Relaxed structures from a DFT study of an O vacancy near the interface of Al2O3 on As-terminated In0.5Ga0.5As(001)

They can include metastable forms and reference structures, such as a clean host or a free molecule. Learned potentials proposed many of the starting structures, and made any amorphous part.

A periodic cell (Al116As112Ga48H8In48O161), relaxed in HSE06:
493
Lattice="11.849 11.7451 0 -11.849 11.7451 0 -0.5169 -0.4714 31.2563" pbc="T T T"
As 4.134 4.742 0.169
As -10.916 12.475 0.22
As 0.931 12.477 0.215
As -3.913 13.816 0.242
As 7.95 13.812 0.241
As 4.159 16.475 0.202
As -3.721 7.734 0.272
As -3.731 19.479 0.271
As -1.201 4.841 0.409
H 5.235 5.777 0.355
As -1.204 16.579 0.391
H 5.258 17.51 0.393
As 0.665 6.505 0.507
As 0.664 18.244 0.486
As 3.446 9.344 0.602
As -8.385 9.355 0.633
As -2.248 9.693 0.647
As 9.601 9.686 0.646
In -6.056 8.721 1.543
In 5.778 8.724 1.528
In -0.044 2.753 1.554
Ga -9.189 11.479 1.608
Ga 2.658 11.471 1.596
In -0.047 14.5 1.551
In -6.135 14.705 1.652
In 5.729 14.695 1.669
Ga -3.325 11.749 1.753
Ga 8.529 11.745 1.753
Ga 2.629 5.723 1.899
Ga -2.846 5.934 1.879
In -0.157 8.617 1.886
Ga 2.625 17.468 1.895
Ga -2.846 17.672 1.868
In -0.15 20.352 1.877
As -7.73 13.072 3.005
As 4.12 13.062 3.001
As -4.469 4.407 3.118
As -1.762 13.139 3.106
As 10.09 13.136 3.109
As -4.476 16.154 3.108
As 4.188 7.204 3.172
As -4.605 10.172 3.204
As 7.237 10.169 3.194
As 4.187 18.945 3.175
As 1.42 4.113 3.286
As 1.398 10.135 3.296
As 1.418 15.859 3.283
As 1.394 21.877 3.296
As -1.704 7.293 3.519
As -1.705 19.033 3.509
In -6.193 11.673 4.632
In 5.657 11.669 4.632
Ga -3.162 14.575 4.586
Ga 8.693 14.573 4.591
In 5.714 5.728 4.684
Ga 2.803 8.641 4.683
In -0.259 11.62 4.66
In 11.59 11.617 4.662
Ga -8.999 14.473 4.684
Ga 2.85 14.47 4.677
In 5.712 17.47 4.687
Ga 2.803 20.385 4.682
In -0.124 5.643 4.765
Ga -3.201 8.756 4.774
Ga 8.647 8.752 4.765
In -0.126 17.388 4.763
As -7.72 10.164 6.139
As 4.131 10.162 6.139
As -10.429 13.032 6.126
As 1.42 13.033 6.124
As -4.532 13.102 6.083
As 7.318 13.099 6.083
As -1.817 4.237 6.161
As 4.176 4.216 6.163
As -4.567 7.223 6.164
As 1.449 7.178 6.171
As -1.806 10.191 6.203
As 10.04 10.187 6.2
As -1.821 15.983 6.157
As 4.174 15.956 6.162
As 1.448 18.922 6.17
As -4.566 18.969 6.162
In -0.171 2.776 7.594
Ga 2.794 5.703 7.617
Ga -3.174 5.753 7.614
In -6.133 8.706 7.638
In -0.184 8.66 7.611
In 5.717 8.705 7.638
Ga -9.087 11.588 7.639
Ga 2.762 11.587 7.637
Ga -3.179 11.66 7.616
Ga 8.669 11.656 7.616
In -6.084 14.521 7.645
In -0.173 14.522 7.589
In 5.764 14.519 7.644
Ga 2.793 17.445 7.614
Ga -3.174 17.498 7.614
In -0.186 20.403 7.609
As -4.524 4.286 9.102
As 1.404 4.26 9.075
As -1.802 7.212 9.09
As 4.136 7.187 9.073
As -10.447 10.118 9.105
As 1.403 10.12 9.105
As -4.521 10.176 9.09
As 7.327 10.175 9.092
As -7.7 13.058 9.106
As -1.782 13.086 9.073
As 4.148 13.056 9.105
As 10.066 13.084 9.073
As -4.523 16.032 9.104
As 1.402 16.003 9.072
As 4.135 18.93 9.071
As -1.802 18.956 9.091
In -0.198 -0.136 10.549
Ga -3.128 2.818 10.536
Ga 2.778 2.806 10.548
In -0.225 5.705 10.544
In -0.197 11.611 10.549
Ga 2.776 14.549 10.547
Ga -3.126 14.564 10.536
In -0.225 17.448 10.543
In 5.701 5.738 10.576
Ga 2.768 8.619 10.557
Ga -3.158 8.709 10.57
Ga 8.69 8.708 10.571
In -6.096 11.61 10.604
In 5.751 11.61 10.604
In 5.7 17.482 10.576
Ga 2.767 20.361 10.556
As -4.552 7.223 12.013
As 1.361 7.162 12.013
As -7.669 10.055 11.999
As 4.179 10.058 12.001
As -10.471 13.121 11.997
As -4.486 13.141 12.025
As 1.377 13.121 11.999
As 7.36 13.142 12.026
As 1.362 18.901 12.012
As -4.551 18.967 12.015
As -1.77 4.216 12.054
As 4.127 4.251 12.066
As -1.772 10.17 12.051
As 10.076 10.168 12.052
As -1.768 15.96 12.057
As 4.126 15.993 12.064
Ga -9.059 11.591 13.319
Ga 2.788 11.591 13.323
Ga -3.197 5.712 13.416
Ga -3.196 17.454 13.419
Ga 2.672 5.673 13.505
In -0.188 8.656 13.506
Ga -3.092 11.724 13.5
Ga 8.756 11.726 13.498
Ga 2.673 17.413 13.506
In -0.189 20.395 13.502
In -0.168 2.792 13.603
In -6.102 8.641 13.596
In 5.747 8.642 13.595
In -0.168 14.535 13.608
In -6.056 14.582 13.552
In 5.788 14.581 13.555
As -10.428 10.238 14.82
As 1.421 10.244 14.831
As -7.704 12.998 14.8
As 4.138 12.998 14.808
As -1.875 7.147 14.874
As 4.009 7.134 14.948
As -4.449 10.263 14.901
As 7.4 10.263 14.9
As -1.875 18.888 14.877
As 4.011 18.872 14.947
As -1.715 1.341 15.148
As 1.385 4.241 15.148
As -4.544 4.413 15.058
As -4.541 16.156 15.061
As -1.714 13.083 15.153
As 1.386 15.982 15.155
Ga -3.069 8.775 16.318
Ga 8.783 8.777 16.316
Ga -9.004 8.865 16.294
Ga 2.841 8.866 16.303
In -6.227 11.543 16.378
In 5.625 11.545 16.377
Ga -9.064 14.268 16.426
Ga 2.782 14.264 16.442
Ga -3.145 2.937 16.47
In -0.324 5.79 16.482
Ga -3.147 14.675 16.474
In -0.325 17.53 16.489
In 5.511 5.72 16.573
In -11.932 11.511 16.609
In -0.084 11.512 16.624
In 5.514 17.465 16.578
As -5.276 7.975 17.517
As 0.735 7.984 17.508
As 6.572 7.975 17.513
As 0.735 19.729 17.502
H -3.419 12.071 17.735
H 8.43 12.076 17.727
As -9.718 12.305 17.778
As 2.126 12.306 17.809
As -4.528 13.106 17.767
As 7.321 13.111 17.76
As -7.274 15.261 17.765
As 4.578 15.254 17.774
As -1.209 9.468 17.924
As -7.164 9.596 17.873
As 4.689 9.601 17.879
As -1.207 21.215 17.918
As -1.856 4.511 18.247
As -1.848 16.241 18.257
H 1.049 7.685 18.959
H 1.052 19.434 18.953
Al 3.012 3.962 19.444
Al 3.014 15.688 19.454
O 1.412 4.669 19.749
O -2.246 11.512 19.744
O 9.596 11.513 19.733
O -4.961 5.906 19.83
O 1.415 16.397 19.763
O -4.961 17.645 19.829
O -0.001 1.957 19.947
Al -0.156 3.746 19.858
Al -4.928 7.847 19.912
Al 6.926 7.841 19.903
Al -0.155 15.474 19.878
Al -3.206 5.719 19.975
O 0.011 13.685 19.998
Al -3.205 17.454 19.976
Al -10.276 12.793 20.069
Al 1.58 12.765 20.118
O -4.9 9.618 20.198
O 6.943 9.611 20.194
Al -4.379 13.486 20.194
Al 7.474 13.486 20.185
O -7.317 12.099 20.309
O 4.513 12.101 20.338
O -3.067 7.491 20.402
O -3.068 19.23 20.395
Al -1.446 1.056 20.486
O -2.712 2.338 20.518
Al -3.51 10.674 20.521
Al 8.33 10.673 20.507
Al -1.45 12.795 20.515
O -2.713 14.081 20.53
O 3.822 5.185 20.552
Al -6.216 10.823 20.624
Al 5.621 10.817 20.608
O -9.097 14.24 20.64
O 3.829 16.908 20.565
Al -7.343 13.712 20.747
O 2.754 14.239 20.685
O -5.744 14.54 20.706
O 6.113 14.535 20.713
Al 4.515 13.715 20.771
Al 5.481 5.746 20.871
Al -6.366 5.752 20.877
O 7.121 11.909 20.936
Al 2.129 5.854 21.049
O -4.718 11.912 20.954
Al 2.137 17.584 21.046
O -6.395 7.517 21.088
O 5.458 7.512 21.087
O -10.716 11.617 21.269
O 1.157 11.575 21.317
O 2.636 19.263 21.405
O 2.624 7.519 21.485
O -0.688 3.845 21.586
O -3.086 4.963 21.6
O 0.392 6.366 21.601
O -0.695 15.603 21.602
O -3.099 16.703 21.606
O 0.396 18.125 21.602
Al -2.008 8.245 21.674
Al -2.007 19.995 21.656
O -0.304 20.624 21.836
O -0.306 8.845 21.91
O -2.697 9.883 21.878
O 9.139 9.881 21.866
Al -2.494 3.328 22.013
Al -7.708 8.321 22.01
Al 4.157 8.316 22.003
O -7.112 10.038 22.015
O 4.738 10.04 22.024
Al -2.51 15.068 22.023
O -1.347 0.74 22.265
O -1.341 12.489 22.29
O -5.591 5.13 22.398
Al 0.631 10.358 22.397
O -5.605 16.873 22.402
Al 1.083 19.588 22.389
Al 0.652 22.136 22.354
O 2.005 4.749 22.488
Al 1.048 7.769 22.545
O -7.429 14.394 22.486
O 4.436 14.419 22.503
Al -5.669 15.07 22.457
Al 6.201 15.078 22.462
O 2.001 16.513 22.504
Al 0.204 4.96 22.634
O 7.817 14.307 22.648
Al 0.202 16.726 22.636
Al 2.72 3.184 22.731
O -4.053 14.299 22.65
Al 2.726 14.944 22.717
Al -3.911 5.885 22.92
Al -3.92 17.638 22.918
O -2.6 7.178 22.991
O -9.918 9.389 23.024
O -2.58 18.916 22.98
O 1.876 9.342 23.142
Al -2.12 10.848 23.24
Al 9.748 10.871 23.193
Al -0.426 1.841 23.317
O 1.247 2.413 23.29
Al -0.423 13.601 23.331
O 1.251 14.186 23.294
Al -7.055 10.976 23.581
Al 4.842 11.02 23.571
O -1.723 3.005 23.672
O -7.75 7.719 23.714
O 4.126 7.762 23.73
O 5.918 12.525 23.741
O -1.744 14.745 23.68
O -0.447 10.733 23.843
O -5.955 12.491 23.762
O -0.437 22.46 23.802
O -3.38 11.777 24.024
O 8.501 11.785 24.015
Al -4.379 13.234 24.023
Al 7.501 13.246 24.02
O -8.309 12.253 24.114
O 3.567 12.289 24.114
O 1.237 19.035 24.089
O -4.777 7.022 24.248
O -4.759 18.791 24.242
O -0.396 5.205 24.303
O -5.738 14.899 24.307
O 6.142 14.919 24.316
O -0.401 16.914 24.319
O -3.504 4.857 24.383
O -5.721 10.004 24.372
O 6.17 10.048 24.372
Al -7.214 13.683 24.438
Al 4.658 13.72 24.43
O -3.538 16.6 24.382
O -2.819 9.443 24.513
O 9.063 9.439 24.514
O 3.221 3.279 24.596
Al -3.077 7.723 24.624
Al -9.272 8.563 24.556
Al 2.715 8.673 24.569
O 3.233 15.054 24.606
Al -3.037 19.465 24.618
Al -6.472 7.176 24.787
Al 5.403 7.186 24.794
O -8.084 9.961 24.845
Al -1.849 4.3 24.899
O 3.826 10.032 24.857
Al -1.892 16.041 24.897
O -0.021 1.363 24.977
Al -4.147 10.458 24.96
Al 7.753 10.466 24.962
O 0.006 13.156 25
Al -5.149 4.663 25.099
Al 0.812 6.41 25.079
Al -5.191 16.388 25.085
Al 1.529 2.349 25.199
O 5.082 5.486 25.246
Al 1.549 14.156 25.194
O 5.111 17.22 25.268
Al 0.827 17.82 25.328
Al -11.981 11.435 25.384
Al -0.108 11.482 25.405
Al -8.823 11.435 25.667
Al 3.057 11.498 25.677
Al 3.529 4.633 25.755
O 2.403 5.925 25.805
O -3.957 13.423 25.814
O 7.911 13.413 25.81
Al 3.603 16.36 25.806
O -10.493 10.726 25.927
O 1.392 10.77 25.935
O 2.488 17.654 25.943
O -2.336 7.01 25.98
Al -6.531 9.838 25.99
Al 5.375 9.885 25.998
O -2.267 18.73 25.953
O 2.193 8.42 26.224
O 1.003 15.45 26.227
O 0.973 3.579 26.256
O -6.524 8.084 26.315
O 5.333 8.12 26.302
O -9.38 13.02 26.282
O 2.479 13.077 26.281
O -6.911 13.724 26.259
O 4.954 13.743 26.258
O 2.233 20.179 26.314
O -1.98 3.455 26.446
O -1.988 15.211 26.45
O -1.51 11.825 26.483
O 10.334 11.786 26.484
Al -2.307 1.669 26.598
O -4.741 10.244 26.595
O 7.144 10.263 26.597
Al -2.333 13.431 26.61
O -5.039 15.861 26.734
O 6.839 15.86 26.746
O 0.284 6.792 26.766
Al -5.302 14.1 26.755
Al 6.571 14.1 26.751
O -7.429 11.102 26.869
O 4.449 11.136 26.88
O 0.307 18.448 26.913
Al -1.258 7.567 27.212
O -0.715 9.28 27.24
Al -1.252 19.293 27.24
Al 1.123 9.563 27.302
O -0.696 20.993 27.271
Al 1.145 21.296 27.339
O 3.483 3.879 27.408
Al 2.09 6.948 27.397
Al -8.36 13.797 27.519
Al 3.515 13.798 27.539
O 3.517 15.61 27.453
Al 2.161 18.732 27.472
Al 1.091 3.647 27.962
Al 5.189 7.621 28.027
Al -1.222 10.846 27.982
Al 10.643 10.827 27.992
Al 1.119 15.41 27.967
Al -6.631 7.62 28.051
O 3.81 6.526 28.165
Al -2.153 3.708 28.293
Al -5.078 4.856 28.344
Al -4.159 10.031 28.26
Al 7.705 10.021 28.268
Al -2.156 15.47 28.307
Al -5.102 16.606 28.329
O 3.845 18.277 28.255
O -2.466 1.933 28.366
O -5.245 6.589 28.426
O 6.57 6.592 28.421
O -3.445 8.485 28.415
O 8.401 8.465 28.387
O -11.366 11.124 28.373
O 0.469 11.134 28.362
O -2.478 13.697 28.376
O -4.952 13.797 28.422
O 6.908 13.774 28.416
O 1.869 2.139 28.626
O 1.643 5.332 28.635
O 1.792 8.456 28.578
Al -7.093 11.235 28.629
Al 4.761 11.231 28.646
O 1.86 13.883 28.611
O -0.498 4.089 28.7
O -2.802 11.137 28.703
O 9.063 11.118 28.721
O -0.487 15.856 28.666
O -3.396 16.672 28.748
O 1.695 17.038 28.7
O 1.795 20.196 28.653
O -3.372 4.92 28.757
O -1.48 6.761 28.801
O -7.127 9.161 28.78
O 4.703 9.158 28.766
O -1.506 18.501 28.827
Al 3.61 4.905 28.922
O -7.396 13.096 28.879
O 4.464 13.093 28.901
O -5.3 11.195 28.999
O 6.556 11.173 29.009
Al 3.626 16.642 28.973
Al -3.395 6.866 29.089
Al -3.41 18.605 29.099
O -8.853 11.045 29.186
O 2.986 11.048 29.17
Al -3.86 12.569 29.195
Al 8.008 12.558 29.195
O 5.44 15.848 29.21
O -6.444 15.855 29.182
Al -10.28 12.208 29.343
Al 1.558 12.208 29.335
Al -0.075 17.484 29.328
Al -0.1 5.717 29.365
Al 3.053 9.28 29.544
Al -8.77 9.282 29.579
Al -6.193 14.117 29.682
Al 5.685 14.108 29.69
H -2.356 9.439 30.473
H -2.359 21.175 30.47
